Relaxed structures from a DFT study of these cases:
- MoO2Cl2 adsorbed on a full inhibitor layer of butanal (bound by butanal + H* → C4H9O*; 3.0 per nm²) on hydroxylated monoclinic ZrO2(-111), with 4.5 bridging OH per nm²
- the reaction [C4H8O]H* + MoO2Cl2 → [C4H8O]MoO2Cl* + HCl at a full inhibitor layer of butanal (bound by butanal + H* → C4H9O*; 3.0 per nm²) on hydroxylated monoclinic ZrO2(-111), with 4.5 bridging OH per nm²
- the reaction O-H* + MoO2Cl2 → O-MoO2Cl* + HCl at a full inhibitor layer of butanal (bound by butanal + H* → C4H9O*; 3.0 per nm²) on hydroxylated monoclinic ZrO2(-111), with 4.5 bridging OH per nm²
- MoO2Cl2 adsorbed on a full inhibitor layer of butanal (bound by butanal + H* → C4H9O*; 3.0 per nm²), less one molecule per cell, on hydroxylated monoclinic ZrO2(-111), with 4.5 bridging OH per nm²
- the reaction O-H* + MoO2Cl2 → O-MoO2Cl* + HCl at a full inhibitor layer of butanal (bound by butanal + H* → C4H9O*; 3.0 per nm²), less one molecule per cell, on hydroxylated monoclinic ZrO2(-111), with 4.5 bridging OH per nm²
- the reaction [C4H8O]H* + MoO2Cl2 → [C4H8O]MoOCl2(OH)* at a full inhibitor layer of butanal (bound by butanal + H* → C4H9O*; 3.0 per nm²), less one molecule per cell, on hydroxylated monoclinic ZrO2(-111), with 4.5 bridging OH per nm²

They can include metastable forms and reference structures, such as a clean host or a free molecule. Learned potentials proposed many of the starting structures, and made any amorphous part.

A slab (C16Cl2H44MoO84Zr36), relaxed in r2SCAN+rVV10 with the first 45 atoms held:
183
Lattice="11.9703 0 0 -4.9808 11.1149 0 0 0 27.5" pbc="T T F"
H 0.136 2.003 6.001
H 6.455 5.707 6.001
H 0.808 9.414 6
H 7.439 2.711 6.131
H 1.79 6.416 6.131
H -3.862 10.115 6.135
O -0.314 2.757 6.399
O 6.005 6.461 6.4
O 0.357 10.167 6.4
O 7.946 3.331 6.665
O 2.297 7.037 6.664
O -3.355 10.739 6.665
O 10.665 0.424 7.316
O 5.014 4.129 7.315
O -0.636 7.834 7.316
O 4.149 0.677 7.63
O 8.146 0.699 7.563
Zr 9.684 2.355 7.648
O -1.501 4.382 7.631
O 2.496 4.404 7.561
Zr 4.033 6.059 7.648
O -3.155 8.109 7.562
O 4.819 8.087 7.63
Zr -1.617 9.764 7.647
Zr 3.741 2.632 8.046
Zr -1.91 6.337 8.046
Zr 4.411 10.042 8.046
Zr 6.226 0.108 8.101
Zr 0.575 3.813 8.1
Zr 6.894 7.518 8.101
O 1.751 2.014 8.175
O 8.07 5.719 8.178
O 2.42 9.424 8.178
Zr 0.501 0.4 8.405
Zr 6.821 4.106 8.405
Zr 1.17 7.811 8.405
O 5.89 2.14 8.743
O 0.24 5.845 8.743
O 6.559 9.55 8.743
O -0.659 2.231 9.026
O 5.661 5.936 9.027
O 0.01 9.641 9.027
O 8.57 3.07 9.241
O 2.919 6.775 9.241
O -2.731 10.48 9.241
O 3.799 3.036 9.982
O -1.854 6.732 9.986
O 4.48 10.439 9.983
O 6.678 0.191 10.308
O 1.032 3.886 10.311
O 7.35 7.6 10.307
O 0.248 0.31 10.543
O 6.562 4.026 10.535
O 0.914 7.725 10.544
Zr 5.538 2.044 10.868
Zr -0.094 5.74 10.858
Zr 6.232 9.436 10.853
O 4.239 0.46 11.018
O -1.396 4.166 11.041
O 4.915 7.876 11.038
Zr -0.251 2.322 11.134
Zr 6.046 6.036 11.145
Zr 8.623 3.555 11.248
Zr 0.407 9.746 11.15
Zr 2.966 7.252 11.266
Zr -2.675 10.95 11.27
O 9.761 1.745 11.443
O 4.102 5.442 11.443
O -1.546 9.14 11.444
Zr 8.427 0.172 11.563
Zr 2.786 3.858 11.597
Zr -2.866 7.564 11.593
O 1.81 1.855 11.883
O 8.113 5.583 11.858
O 2.483 9.281 11.86
O 7.319 2.006 12.052
O 1.656 5.696 12.079
O -3.993 9.382 12.094
O -1.134 6.598 12.447
O 5.21 10.322 12.445
O 4.491 2.88 12.452
O 0.507 10.272 13.142
O -0.145 2.787 13.16
O 6.142 6.55 13.17
O 8.985 3.733 13.469
O 3.305 7.389 13.486
O -2.343 11.084 13.487
O 8.106 0.079 13.667
O 2.442 3.767 13.721
O -3.178 7.417 13.758
O 6.516 3.921 13.973
Zr 7.779 5.477 13.984
Zr 2.21 9.226 14.01
Zr 1.559 1.763 14.051
O 0.895 7.631 14.159
O 0.24 0.186 14.266
Zr 7.686 2.103 14.307
Zr 2.053 5.784 14.354
Zr -1.031 7.084 14.405
Zr -3.579 9.478 14.375
Zr 5.235 10.738 14.383
Zr 4.552 3.337 14.453
O 5.758 1.497 14.614
Zr -1.257 3.507 14.639
O 0.054 5.21 14.648
Zr 5.033 7.337 14.723
O 6.422 8.892 14.7
Zr -0.575 11.034 14.711
O 9.757 1.629 14.842
O 4.125 5.341 14.827
O -1.484 9.05 14.766
O 3.971 9.228 15.138
O 3.301 1.775 15.176
O 9.543 5.377 15.381
O 0.435 2.562 15.732
O 6.689 6.185 15.728
O 1.111 10.027 15.688
O 7.683 2.777 16.228
O 2.165 6.386 16.323
H 5.832 4.674 16.362
H 0.929 9.432 16.424
O -3.438 9.912 16.381
O 5.558 3.746 16.54
H 7.147 6.572 16.485
O -0.924 7.037 16.743
O -1.156 3.713 16.831
H 11.408 0.21 16.879
O 4.255 7.273 16.86
H 3.905 8.174 16.949
O -1.391 10.886 16.886
H 3.14 0.628 16.977
C 0.135 3.017 17.002
H -1.778 8.925 17.058
H 5.663 1.255 17.235
H 10.038 1.282 17.243
C 6.726 3.098 17.158
Mo -1.761 5.59 17.196
C 3.163 6.339 17.249
C -2.37 9.824 17.225
H 0.864 3.77 17.333
H 3.685 5.377 17.256
C 10.939 0.826 17.659
C 6.243 1.878 17.921
H 7.123 3.854 17.852
O 8.703 5.995 17.893
C -0.044 1.929 18.037
H 7.143 1.306 18.167
H 0.949 1.508 18.227
H 3.533 2.4 18.209
H 1.026 7.983 18.197
H 2.557 8.854 18.216
H 4.915 10.254 18.545
C 2.709 6.726 18.642
C 1.982 8.065 18.725
C -2.74 9.934 18.687
H 4.236 3.904 18.775
C 5.59 11.06 18.846
H -3.567 9.238 18.862
H -3.126 10.938 18.897
H -0.357 2.418 18.965
C 4.111 2.851 19.022
H 2.046 5.935 19.004
H 7.469 6.465 19.084
C 5.458 2.154 19.201
Cl -0.633 5.281 19.217
H 3.591 6.731 19.289
H 6.469 10.594 19.295
H -1.239 8.582 19.413
H -0.728 10.257 19.351
H 10.068 0.527 19.622
C -1.572 9.608 19.607
H 5.298 1.192 19.698
H 6.078 2.744 19.886
H 3.517 2.789 19.936
Cl 6.491 6.846 19.853
C 1.756 8.488 20.17
H 1.259 9.457 20.234
H 1.133 7.757 20.692
H 2.705 8.561 20.705
C -1.927 9.765 21.078
H -2.761 9.114 21.349
H -2.224 10.793 21.301
H -1.083 9.514 21.722

A slab (C16ClH43MoO84Zr36), relaxed in r2SCAN+rVV10 with the first 45 atoms held:
181
Lattice="11.9703 0 0 -4.9808 11.1149 0 0 0 27.5" pbc="T T F"
H 0.136 2.003 6.001
H 6.455 5.707 6.001
H 0.808 9.414 6
H 7.439 2.711 6.131
H 1.79 6.416 6.131
H -3.862 10.115 6.135
O -0.314 2.757 6.399
O 6.005 6.461 6.4
O 0.357 10.167 6.4
O 7.946 3.331 6.665
O 2.297 7.037 6.664
O -3.355 10.739 6.665
O 10.665 0.424 7.316
O 5.014 4.129 7.315
O -0.636 7.834 7.316
O 4.149 0.677 7.63
O 8.146 0.699 7.563
Zr 9.684 2.355 7.648
O -1.501 4.382 7.631
O 2.496 4.404 7.561
Zr 4.033 6.059 7.648
O -3.155 8.109 7.562
O 4.819 8.087 7.63
Zr -1.617 9.764 7.647
Zr 3.741 2.632 8.046
Zr -1.91 6.337 8.046
Zr 4.411 10.042 8.046
Zr 6.226 0.108 8.101
Zr 0.575 3.813 8.1
Zr 6.894 7.518 8.101
O 1.751 2.014 8.175
O 8.07 5.719 8.178
O 2.42 9.424 8.178
Zr 0.501 0.4 8.405
Zr 6.821 4.106 8.405
Zr 1.17 7.811 8.405
O 5.89 2.14 8.743
O 0.24 5.845 8.743
O 6.559 9.55 8.743
O -0.659 2.231 9.026
O 5.661 5.936 9.027
O 0.01 9.641 9.027
O 8.57 3.07 9.241
O 2.919 6.775 9.241
O -2.731 10.48 9.241
O 3.799 3.037 9.981
O -1.854 6.733 9.986
O 4.481 10.438 9.982
O 6.678 0.19 10.307
O 1.032 3.888 10.311
O 7.351 7.6 10.308
O 0.248 0.31 10.543
O 6.562 4.026 10.534
O 0.914 7.725 10.544
Zr 5.537 2.044 10.868
Zr -0.096 5.741 10.861
Zr 6.233 9.436 10.853
O 4.239 0.46 11.017
O -1.397 4.166 11.038
O 4.915 7.876 11.037
Zr -0.252 2.324 11.135
Zr 6.047 6.037 11.146
Zr 0.407 9.745 11.149
Zr 8.623 3.555 11.249
Zr 2.967 7.252 11.266
Zr -2.676 10.951 11.271
O 9.761 1.743 11.443
O 4.102 5.443 11.444
O -1.545 9.141 11.445
Zr 8.427 0.171 11.562
Zr 2.785 3.859 11.596
Zr -2.864 7.564 11.596
O 1.809 1.856 11.882
O 8.113 5.583 11.858
O 2.484 9.281 11.859
O 7.318 2.003 12.05
O 1.656 5.698 12.081
O -3.992 9.383 12.094
O 5.209 10.32 12.445
O 4.491 2.88 12.451
O -1.137 6.594 12.451
O 0.51 10.274 13.139
O -0.144 2.795 13.158
O 6.143 6.552 13.17
O 8.984 3.727 13.464
O 3.308 7.391 13.485
O -2.344 11.089 13.485
O 8.106 0.078 13.666
O 2.443 3.77 13.72
O -3.179 7.42 13.759
Zr 1.556 1.767 14.05
O 6.517 3.921 13.973
Zr 7.784 5.475 13.984
Zr 2.209 9.225 14.009
O 0.893 7.632 14.155
O 0.239 0.188 14.262
Zr 7.688 2.102 14.304
Zr 2.053 5.788 14.354
Zr -1.034 7.085 14.415
Zr -3.58 9.481 14.373
Zr 5.234 10.739 14.383
Zr 4.553 3.339 14.451
O 5.757 1.498 14.611
Zr -1.259 3.512 14.642
O 0.062 5.212 14.662
Zr 5.038 7.335 14.722
O 6.422 8.895 14.703
Zr -0.575 11.037 14.705
O 9.758 1.629 14.841
O 4.124 5.342 14.832
O -1.485 9.056 14.761
O 3.97 9.229 15.141
O 3.299 1.779 15.175
O 9.545 5.369 15.364
O 0.432 2.563 15.731
O 6.691 6.18 15.727
O 1.107 10.025 15.687
O 7.682 2.766 16.228
O 2.181 6.427 16.319
H 5.846 4.67 16.352
H 0.911 9.415 16.407
O -3.437 9.924 16.38
O 5.561 3.746 16.54
H 7.153 6.536 16.498
O -0.959 7.054 16.729
O -1.166 3.705 16.834
H 11.411 0.21 16.887
H 3.13 0.639 16.944
O 4.275 7.295 16.874
H 3.905 8.194 16.905
O -1.39 10.9 16.878
C 0.129 3.022 17.001
H -1.774 8.937 17.05
H 5.662 1.247 17.223
H 10.042 1.285 17.245
C 6.726 3.089 17.157
H 3.692 5.397 17.243
Mo -1.772 5.589 17.197
C 3.174 6.361 17.246
C -2.365 9.836 17.219
H 0.855 3.778 17.328
C 10.943 0.83 17.664
C 6.237 1.868 17.914
H 7.128 3.842 17.852
O 8.692 5.963 17.876
C -0.041 1.934 18.038
H 7.135 1.296 18.164
H 0.954 1.515 18.224
H 3.516 2.355 18.2
H 1.022 7.972 18.208
H 2.543 8.86 18.225
C 2.718 6.734 18.643
H 4.916 10.265 18.556
H 4.204 3.873 18.738
C 1.978 8.065 18.734
C -2.726 9.945 18.684
H -3.543 9.239 18.864
H -3.12 10.945 18.896
C 5.592 11.071 18.855
H -0.352 2.424 18.966
C 4.091 2.823 19.005
H 2.064 5.935 19.002
C 5.444 2.139 19.191
Cl -0.621 5.301 19.213
H 3.601 6.745 19.291
H -0.706 10.276 19.312
H 6.472 10.611 19.307
H -1.217 8.603 19.408
H 10.068 0.543 19.626
C -1.546 9.632 19.592
H 5.289 1.177 19.688
H 6.057 2.734 19.878
H 3.498 2.769 19.92
C 1.748 8.48 20.181
H 1.246 9.446 20.248
H 1.129 7.744 20.699
H 2.696 8.558 20.718
C -1.873 9.814 21.066
H -2.164 10.846 21.278
H -2.701 9.168 21.366
H -1.017 9.571 21.698

A slab (C12Cl2H36MoO83Zr36), relaxed in r2SCAN+rVV10 with the first 45 atoms held:
170
Lattice="11.9703 0 0 -4.9808 11.1149 0 0 0 27.5" pbc="T T F"
H 0.136 2.003 6.001
H 6.455 5.707 6.001
H 0.808 9.414 6
H 7.439 2.711 6.131
H 1.79 6.416 6.131
H -3.862 10.115 6.135
O -0.314 2.757 6.399
O 6.005 6.461 6.4
O 0.357 10.167 6.4
O 7.946 3.331 6.665
O 2.297 7.037 6.664
O -3.355 10.739 6.665
O 10.665 0.424 7.316
O 5.014 4.129 7.315
O -0.636 7.834 7.316
O 4.149 0.677 7.63
O 8.146 0.699 7.563
Zr 9.684 2.355 7.648
O -1.501 4.382 7.631
O 2.496 4.404 7.561
Zr 4.033 6.059 7.648
O -3.155 8.109 7.562
O 4.819 8.087 7.63
Zr -1.617 9.764 7.647
Zr 3.741 2.632 8.046
Zr -1.91 6.337 8.046
Zr 4.411 10.042 8.046
Zr 6.226 0.108 8.101
Zr 0.575 3.813 8.1
Zr 6.894 7.518 8.101
O 1.751 2.014 8.175
O 8.07 5.719 8.178
O 2.42 9.424 8.178
Zr 0.501 0.4 8.405
Zr 6.821 4.106 8.405
Zr 1.17 7.811 8.405
O 5.89 2.14 8.743
O 0.24 5.845 8.743
O 6.559 9.55 8.743
O -0.659 2.231 9.026
O 5.661 5.936 9.027
O 0.01 9.641 9.027
O 8.57 3.07 9.241
O 2.919 6.775 9.241
O -2.731 10.48 9.241
O 3.803 3.039 9.979
O -1.857 6.725 9.986
O 4.482 10.445 9.979
O 6.678 0.194 10.311
O 1.028 3.894 10.308
O 7.353 7.593 10.309
O 0.243 0.309 10.544
O 6.566 4.027 10.534
O 0.914 7.725 10.544
Zr 5.542 2.047 10.868
Zr -0.094 5.741 10.857
Zr 6.231 9.434 10.85
O 4.24 0.463 11.014
O -1.399 4.164 11.037
O 4.915 7.873 11.029
Zr -0.257 2.331 11.144
Zr 6.048 6.034 11.148
Zr 0.403 9.746 11.152
Zr 8.628 3.556 11.255
Zr 2.967 7.251 11.265
Zr -2.675 10.951 11.261
O 4.103 5.445 11.439
O -1.55 9.137 11.424
O 9.763 1.745 11.462
Zr 8.426 0.171 11.561
Zr 2.786 3.865 11.587
Zr -2.863 7.558 11.593
O 1.796 1.872 11.854
O 8.115 5.569 11.874
O 2.487 9.282 11.856
O 7.328 2.015 12.057
O 1.654 5.693 12.081
O -3.993 9.375 12.092
O 4.495 2.887 12.443
O -1.138 6.594 12.444
O 5.194 10.299 12.435
O 0.507 10.262 13.143
O -0.175 2.815 13.185
O 6.142 6.555 13.17
O -2.331 11.086 13.438
O 3.309 7.38 13.482
O 9.033 3.75 13.553
O 8.126 0.09 13.667
O 2.443 3.759 13.708
O -3.187 7.413 13.757
Zr 1.579 1.75 14.008
O 6.529 3.918 13.984
Zr 7.782 5.484 14.004
Zr 2.211 9.215 13.997
O 0.896 7.622 14.128
O 0.225 0.19 14.166
Zr 7.708 2.105 14.316
Zr -3.578 9.495 14.337
Zr 4.556 3.324 14.445
Zr 2.047 5.773 14.356
Zr -1.032 7.098 14.4
Zr 5.239 10.736 14.37
O 5.765 1.495 14.584
Zr -1.199 3.496 14.747
O 0.018 5.219 14.701
Zr 5.027 7.329 14.725
O 6.425 8.901 14.727
O -1.475 9.06 14.672
Zr -0.581 11.041 14.712
O 4.114 5.335 14.817
O 9.784 1.603 14.942
O 3.323 1.734 15.147
O 3.958 9.23 15.146
O 9.504 5.47 15.501
O 0.543 2.591 15.663
O 6.644 6.171 15.72
O 1.127 10.005 15.674
O 7.597 2.689 16.244
O -3.359 10.12 16.249
O 2.164 6.398 16.302
H 5.832 4.676 16.361
H 1.585 10.392 16.427
O 5.521 3.759 16.547
H 7.091 6.571 16.483
H 0.573 2.266 16.566
O -1.037 7.315 16.732
O 4.242 7.273 16.885
H 3.868 8.17 16.92
H -0.777 9.575 16.886
O -1.148 10.472 16.929
H 5.339 1.379 17.163
C 6.65 3.043 17.157
H 3.654 5.376 17.273
Mo -2.06 6.029 17.297
C 3.137 6.341 17.251
C -2.564 10.323 17.329
H -0.007 0.566 17.465
H 7.708 0.552 17.525
H 2.366 1.325 17.463
Cl -1.617 3.628 17.459
O 8.407 6.676 17.736
C 6.031 1.846 17.865
H 7.085 3.756 17.876
H 1.064 8.063 18.042
H -2.578 9.446 17.992
C 2.052 0.476 18.081
H 2.605 8.867 18.294
C 0.561 0.547 18.404
C 7.048 0.827 18.359
C 2.631 6.725 18.629
H 5.424 2.214 18.699
C 1.943 8.084 18.692
H 7.135 9.548 18.702
H 1.528 11.039 18.663
H 0.353 1.489 18.921
H 1.922 5.951 18.938
H 2.643 0.514 19.002
H 8.517 2.176 19.219
C 7.05 10.491 19.245
H 3.475 6.689 19.326
Cl -1.151 5.952 19.438
C 7.906 1.322 19.517
H 6.001 10.625 19.514
H 8.581 0.54 19.871
C 1.554 8.454 20.117
H 1.004 9.396 20.156
H -4.348 10.399 20.172
H 7.282 1.629 20.359
H 0.917 7.683 20.554
H 2.438 8.558 20.752

A slab (C12Cl2H36MoO83Zr36), relaxed in r2SCAN+rVV10 with the first 45 atoms held:
170
Lattice="11.9703 0 0 -4.9808 11.1149 0 0 0 27.5" pbc="T T F"
H 0.136 2.003 6.001
H 6.455 5.707 6.001
H 0.808 9.414 6
H 7.439 2.711 6.131
H 1.79 6.416 6.131
H -3.862 10.115 6.135
O -0.314 2.757 6.399
O 6.005 6.461 6.4
O 0.357 10.167 6.4
O 7.946 3.331 6.665
O 2.297 7.037 6.664
O -3.355 10.739 6.665
O 10.665 0.424 7.316
O 5.014 4.129 7.315
O -0.636 7.834 7.316
O 4.149 0.677 7.63
O 8.146 0.699 7.563
Zr 9.684 2.355 7.648
O -1.501 4.382 7.631
O 2.496 4.404 7.561
Zr 4.033 6.059 7.648
O -3.155 8.109 7.562
O 4.819 8.087 7.63
Zr -1.617 9.764 7.647
Zr 3.741 2.632 8.046
Zr -1.91 6.337 8.046
Zr 4.411 10.042 8.046
Zr 6.226 0.108 8.101
Zr 0.575 3.813 8.1
Zr 6.894 7.518 8.101
O 1.751 2.014 8.175
O 8.07 5.719 8.178
O 2.42 9.424 8.178
Zr 0.501 0.4 8.405
Zr 6.821 4.106 8.405
Zr 1.17 7.811 8.405
O 5.89 2.14 8.743
O 0.24 5.845 8.743
O 6.559 9.55 8.743
O -0.659 2.231 9.026
O 5.661 5.936 9.027
O 0.01 9.641 9.027
O 8.57 3.07 9.241
O 2.919 6.775 9.241
O -2.731 10.48 9.241
O 3.803 3.037 9.978
O -1.86 6.718 9.988
O 4.481 10.444 9.979
O 6.679 0.193 10.313
O 1.026 3.891 10.308
O 7.352 7.593 10.309
O 0.242 0.307 10.544
O 6.567 4.027 10.534
O 0.914 7.725 10.543
Zr 5.544 2.046 10.866
Zr -0.095 5.741 10.857
Zr 6.231 9.434 10.852
O 4.242 0.463 11.017
O 4.913 7.872 11.028
Zr -0.257 2.327 11.148
O -1.396 4.165 11.052
Zr 6.047 6.035 11.148
Zr 0.401 9.746 11.151
Zr 8.628 3.556 11.257
Zr 2.967 7.248 11.265
Zr -2.676 10.951 11.26
O 4.102 5.444 11.436
O -1.552 9.138 11.415
O 9.76 1.744 11.458
Zr 8.428 0.169 11.561
Zr 2.785 3.863 11.584
Zr -2.862 7.561 11.596
O 1.798 1.869 11.855
O 8.115 5.569 11.877
O 2.484 9.278 11.858
O 7.328 2.016 12.058
O 1.651 5.692 12.077
O -3.992 9.376 12.092
O 4.496 2.887 12.439
O -1.119 6.622 12.447
O 5.188 10.293 12.437
O -0.189 2.78 13.192
O 6.141 6.567 13.167
O 0.495 10.236 13.15
O -2.322 11.079 13.439
O 3.294 7.374 13.488
O 9.034 3.756 13.56
O 8.122 0.088 13.666
O 2.435 3.748 13.701
O -3.188 7.416 13.751
Zr 1.578 1.739 14.01
O 6.534 3.915 13.984
Zr 7.776 5.49 14.004
Zr 2.208 9.212 13.997
O 0.22 0.183 14.136
O 0.913 7.611 14.224
Zr 7.711 2.102 14.314
Zr -3.578 9.496 14.34
Zr 4.559 3.319 14.436
Zr 2.046 5.75 14.357
Zr -1.035 7.089 14.411
Zr 5.24 10.735 14.373
O 5.766 1.486 14.582
O 0 5.201 14.668
Zr 5.022 7.335 14.725
O 6.43 8.9 14.74
O -1.478 9.048 14.7
Zr -0.585 11.036 14.721
Zr -1.199 3.489 14.752
O 4.124 5.331 14.775
O 9.778 1.597 14.939
O 3.322 1.74 15.148
O 3.959 9.225 15.137
O 9.486 5.507 15.507
O 0.53 2.555 15.669
O 6.614 6.164 15.723
O 1.143 10.018 15.692
O 7.61 2.672 16.249
O -3.347 10.194 16.225
H 5.851 4.662 16.344
O 2.122 6.076 16.373
H 1.625 10.511 16.365
H 0.878 2.786 16.532
O 5.536 3.746 16.538
H 7.083 6.587 16.465
O 4.098 7.214 16.843
O -0.975 7.284 16.771
H 3.624 8.055 16.937
H -0.761 9.609 16.921
O -1.142 10.502 16.936
H 3.824 5.237 17.135
H 5.385 1.35 17.197
C 6.665 3.04 17.158
C 3.176 6.112 17.231
Mo -2.11 6.092 17.303
C -2.567 10.364 17.32
H 0.021 0.689 17.456
H 2.391 1.359 17.493
Cl -1.571 3.702 17.462
H 7.752 0.564 17.629
O 8.372 6.851 17.615
C 6.056 1.856 17.894
H 7.099 3.767 17.863
H -2.599 9.473 17.964
C 2.059 0.506 18.095
C 0.566 0.598 18.4
C 7.089 0.881 18.445
H 1.129 4.883 18.626
H 7.089 9.598 18.609
H 5.427 2.242 18.703
C 2.753 6.288 18.672
H 2.077 7.149 18.751
H 1.585 11.104 18.806
H 2.644 0.514 19.02
H 0.378 1.523 18.955
H 2.698 4.161 18.957
H 8.539 2.306 19.209
C 2.06 5.026 19.181
C 7.019 10.522 19.187
H 3.643 6.494 19.275
H 5.97 10.67 19.448
Cl -1.461 5.995 19.532
C 7.941 1.466 19.565
H 8.629 0.722 19.97
H -4.396 10.376 20.118
H 7.313 1.821 20.386
C 1.776 5.079 20.675
H 1.166 5.949 20.924
H 1.236 4.192 21.008
H 2.704 5.145 21.247

A slab (C12Cl2H36MoO83Zr36), relaxed in r2SCAN+rVV10 with the first 45 atoms held:
170
Lattice="11.9703 0 0 -4.9808 11.1149 0 0 0 27.5" pbc="T T F"
H 0.136 2.003 6.001
H 6.455 5.707 6.001
H 0.808 9.414 6
H 7.439 2.711 6.131
H 1.79 6.416 6.131
H -3.862 10.115 6.135
O -0.314 2.757 6.399
O 6.005 6.461 6.4
O 0.357 10.167 6.4
O 7.946 3.331 6.665
O 2.297 7.037 6.664
O -3.355 10.739 6.665
O 10.665 0.424 7.316
O 5.014 4.129 7.315
O -0.636 7.834 7.316
O 4.149 0.677 7.63
O 8.146 0.699 7.563
Zr 9.684 2.355 7.648
O -1.501 4.382 7.631
O 2.496 4.404 7.561
Zr 4.033 6.059 7.648
O -3.155 8.109 7.562
O 4.819 8.087 7.63
Zr -1.617 9.764 7.647
Zr 3.741 2.632 8.046
Zr -1.91 6.337 8.046
Zr 4.411 10.042 8.046
Zr 6.226 0.108 8.101
Zr 0.575 3.813 8.1
Zr 6.894 7.518 8.101
O 1.751 2.014 8.175
O 8.07 5.719 8.178
O 2.42 9.424 8.178
Zr 0.501 0.4 8.405
Zr 6.821 4.106 8.405
Zr 1.17 7.811 8.405
O 5.89 2.14 8.743
O 0.24 5.845 8.743
O 6.559 9.55 8.743
O -0.659 2.231 9.026
O 5.661 5.936 9.027
O 0.01 9.641 9.027
O 8.57 3.07 9.241
O 2.919 6.775 9.241
O -2.731 10.48 9.241
O 3.802 3.041 9.979
O -1.856 6.723 9.987
O 4.484 10.449 9.979
O 6.679 0.195 10.313
O 1.028 3.895 10.308
O 7.353 7.595 10.311
O 0.242 0.309 10.546
O 6.566 4.028 10.535
O 0.912 7.724 10.546
Zr 5.543 2.049 10.868
Zr -0.094 5.741 10.858
Zr 6.231 9.435 10.851
O 4.242 0.464 11.013
O -1.398 4.163 11.037
O 4.913 7.872 11.023
Zr -0.255 2.33 11.146
Zr 6.047 6.036 11.148
Zr 0.402 9.747 11.153
Zr 8.629 3.557 11.257
Zr 2.967 7.251 11.266
Zr -2.675 10.956 11.26
O 4.103 5.447 11.443
O -1.551 9.138 11.426
O 9.766 1.744 11.47
Zr 8.426 0.17 11.56
Zr 2.785 3.866 11.591
Zr -2.864 7.56 11.594
O 1.8 1.875 11.855
O 8.115 5.57 11.875
O 2.484 9.282 11.856
O 7.329 2.017 12.057
O 1.653 5.693 12.083
O -3.992 9.378 12.094
O 4.496 2.893 12.443
O 5.18 10.279 12.435
O -1.137 6.595 12.451
O -0.161 2.83 13.183
O 6.145 6.569 13.172
O 0.498 10.248 13.15
O -2.316 11.09 13.43
O 3.307 7.381 13.485
O 9.037 3.753 13.556
O 8.126 0.091 13.666
O 2.445 3.762 13.715
O -3.189 7.425 13.752
Zr 1.585 1.745 14.015
O 6.536 3.924 13.985
Zr 7.787 5.491 14.004
Zr 2.212 9.216 13.998
O 0.215 0.193 14.089
O 0.895 7.622 14.142
Zr 7.709 2.106 14.315
Zr -3.577 9.513 14.329
Zr 4.559 3.33 14.444
Zr 2.049 5.776 14.364
Zr -1.036 7.099 14.406
Zr 5.241 10.74 14.366
O 5.766 1.498 14.576
Zr -1.193 3.497 14.739
O 0.02 5.218 14.712
Zr 5.031 7.333 14.728
O -1.502 9.059 14.713
Zr -0.581 11.048 14.718
O 4.119 5.344 14.82
O 6.443 8.916 14.765
O 9.788 1.601 14.938
O 3.334 1.745 15.144
O 3.965 9.228 15.141
O -2.463 5.495 15.493
O 0.533 2.564 15.671
O 6.648 6.173 15.723
O 1.136 10.014 15.669
O 7.595 2.678 16.245
O -3.343 10.393 16.18
O 2.163 6.384 16.315
H 5.836 4.677 16.362
H 1.574 10.375 16.445
H 0.534 2.157 16.541
O 5.525 3.759 16.547
H 7.094 6.573 16.488
O -1.019 7.311 16.745
O 4.239 7.275 16.888
H 3.864 8.171 16.921
H -0.816 9.565 16.87
O -1.125 10.485 16.925
H 5.339 1.381 17.186
C 6.654 3.043 17.159
H 3.662 5.376 17.286
Mo -2.049 6.026 17.298
C 3.139 6.338 17.261
C -2.561 10.435 17.29
Cl 10.32 3.622 17.435
H 7.7 0.546 17.544
H 2.429 1.431 17.535
O 8.422 6.679 17.743
H 0.04 0.674 17.802
C 6.035 1.856 17.881
H 7.095 3.761 17.869
H -2.672 9.519 17.892
H 1.073 8.064 18.036
C 2.17 0.552 18.138
H 2.61 8.87 18.317
C 7.052 0.84 18.382
C 2.634 6.726 18.639
C 0.737 0.633 18.65
H 5.431 2.235 18.713
C 1.943 8.083 18.699
H 1.531 11.061 18.709
H 1.925 5.951 18.949
H 2.863 0.529 18.985
H 0.768 2.766 19.074
H 8.53 2.205 19.2
H -4.49 10.819 19.178
H 3.478 6.692 19.337
Cl -1.129 5.915 19.433
C 7.929 1.351 19.519
C 0.526 1.825 19.575
H 8.616 0.576 19.868
H -0.509 1.896 19.913
C 1.531 8.446 20.121
H 0.983 9.389 20.155
H 7.319 1.665 20.37
H 1.166 1.746 20.457
H 0.884 7.674 20.541
H 2.404 8.542 20.771
